Relaxed crystal structures

K2Ag2SnTe4 (Fmm2), relaxed in r2SCAN+rVV10:
{"group": "Fmm2", "cell": {"a": 12.078, "b": 12.423, "c": 7.582}, "sites": [["K", "8b", 0.25, 0.25, 0], ["Ag", "8c", 0, 0.1133, 0.0948], ["Sn", "4a", 0, 0, 0.5186], ["Te", "8c", 0, 0.1761, 0.7443], ["Te", "8d", 0.1772, 0, 0.2819]]}

NaAgTe (Pnma), relaxed in PBE:
{"group": "Pnma", "cell": {"a": 7.881, "b": 4.635, "c": 8.481}, "sites": [["Na", "4c", 0.0259, 0.25, 0.6832], ["Ag", "4c", 0.1257, 0.25, 0.058], ["Te", "4c", 0.7587, 0.25, 0.1198]]}

NaAgTe (P63mc), relaxed in r2SCAN+rVV10:
{"group": "P6_3mc", "cell": {"a": 4.739, "c": 7.529}, "sites": [["Na", "2a", 0, 0, 0.205], ["Ag", "2b", "1/3", "2/3", 0.3887], ["Te", "2b", "1/3", "2/3", -0.0085]]}

LiAgTe (P63mc), relaxed in r2SCAN+rVV10:
{"group": "P6_3mc", "cell": {"a": 4.567, "c": 7.527}, "sites": [["Li", "2a", 0, 0, 0.156], ["Ag", "2b", "1/3", "2/3", 0.3553], ["Te", "2b", "1/3", "2/3", -0.0159]]}

NaAgMgTe2 (Pmc21), relaxed in r2SCAN+rVV10:
{"group": "Pmc2_1", "cell": {"a": 4.53, "b": 8.327, "c": 7.571}, "sites": [["Na", "2a", 0, -0.0172, 0.21], ["Mg", "2a", 0, 0.3668, 0.3677], ["Ag", "2b", 0.5, 0.7235, 0.3025], ["Te", "2a", 0, 0.3255, -0.0027], ["Te", "2b", 0.5, 0.8225, -0.0424]]}

LiAgMgTe2 (Pmc21), relaxed in r2SCAN+rVV10:
{"group": "Pmc2_1", "cell": {"a": 4.49, "b": 7.976, "c": 7.482}, "sites": [["Li", "2a", 0, -0.0115, 0.185], ["Mg", "2a", 0, 0.3652, 0.3912], ["Ag", "2b", 0.5, 0.8374, 0.3789], ["Te", "2a", 0, 0.3161, 0.0242], ["Te", "2b", 0.5, 0.8245, 0.0029]]}

NaLiAg2Te2 (Pmn21), relaxed in r2SCAN+rVV10:
{"group": "Pmn2_1", "cell": {"a": 4.655, "b": 8.087, "c": 7.5}, "sites": [["Li", "2a", 0, 0.2509, 0.16], ["Na", "2a", 0, 0.2472, 0.6783], ["Ag", "2a", 0, 0.5744, 0.3539], ["Ag", "2a", 0, 0.9089, 0.855], ["Te", "2a", 0, 0.5792, -0.0291], ["Te", "2a", 0, 0.9106, 0.4721]]}

LiAgTe (P63mc), relaxed in PBE:
{"group": "P6_3mc", "cell": {"a": 4.764, "c": 7.955}, "sites": [["Li", "2b", "1/3", "2/3", 0], ["Ag", "2a", 0, 0, 0.1334], ["Te", "2b", "1/3", "2/3", 0.6525]]}

Li2AgCuTe2 (Pmc21), relaxed in r2SCAN+rVV10:
{"group": "Pmc2_1", "cell": {"a": 4.365, "b": 7.787, "c": 7.214}, "sites": [["Li", "2a", 0, 0.0172, 0.195], ["Li", "2b", 0.5, 0.5002, 0.2436], ["Cu", "2a", 0, 0.3331, 0.3862], ["Ag", "2b", 0.5, 0.8371, 0.3881], ["Te", "2a", 0, 0.354, 0.0231], ["Te", "2b", 0.5, 0.8213, -0.0016]]}

AgInTe2 (Pmc21), relaxed in PBE:
{"group": "Pmc2_1", "cell": {"a": 4.59, "b": 8.026, "c": 7.61}, "sites": [["In", "2a", 0, 0.3399, 0.375], ["Ag", "2b", 0.5, 0.8254, 0.3638], ["Te", "2a", 0, 0.3274, -0.0011], ["Te", "2b", 0.5, 0.8421, -0.0042]]}

AgAlTe2 (Pmc21), relaxed in PBE:
{"group": "Pmc2_1", "cell": {"a": 4.338, "b": 7.859, "c": 7.372}, "sites": [["Al", "2a", 0, 0.344, 0.375], ["Ag", "2b", 0.5, 0.8249, 0.3578], ["Te", "2a", 0, 0.3474, 0.0135], ["Te", "2b", 0.5, 0.8321, -0.0197]]}

NaLiAg2Te2 (Pmc21), relaxed in r2SCAN+rVV10:
{"group": "Pmc2_1", "cell": {"a": 4.662, "b": 8.08, "c": 7.506}, "sites": [["Na", "2a", 0, 0.0004, 0.21], ["Li", "2b", 0.5, 0.4998, 0.1725], ["Ag", "2a", 0, 0.34, 0.3801], ["Ag", "2b", 0.5, 0.8238, 0.3807], ["Te", "2a", 0, 0.3358, 0.0002], ["Te", "2b", 0.5, 0.8303, -0.0045]]}

Na2LiAgTe2 (Pmc21), relaxed in r2SCAN+rVV10:
{"group": "Pmc2_1", "cell": {"a": 4.725, "b": 8.171, "c": 7.469}, "sites": [["Na", "2a", 0, 0.0006, 0.205], ["Na", "2b", 0.5, 0.499, 0.2158], ["Li", "2a", 0, 0.3329, 0.4035], ["Ag", "2b", 0.5, 0.8335, 0.393], ["Te", "2a", 0, 0.3377, -0.0004], ["Te", "2b", 0.5, 0.8289, -0.0102]]}
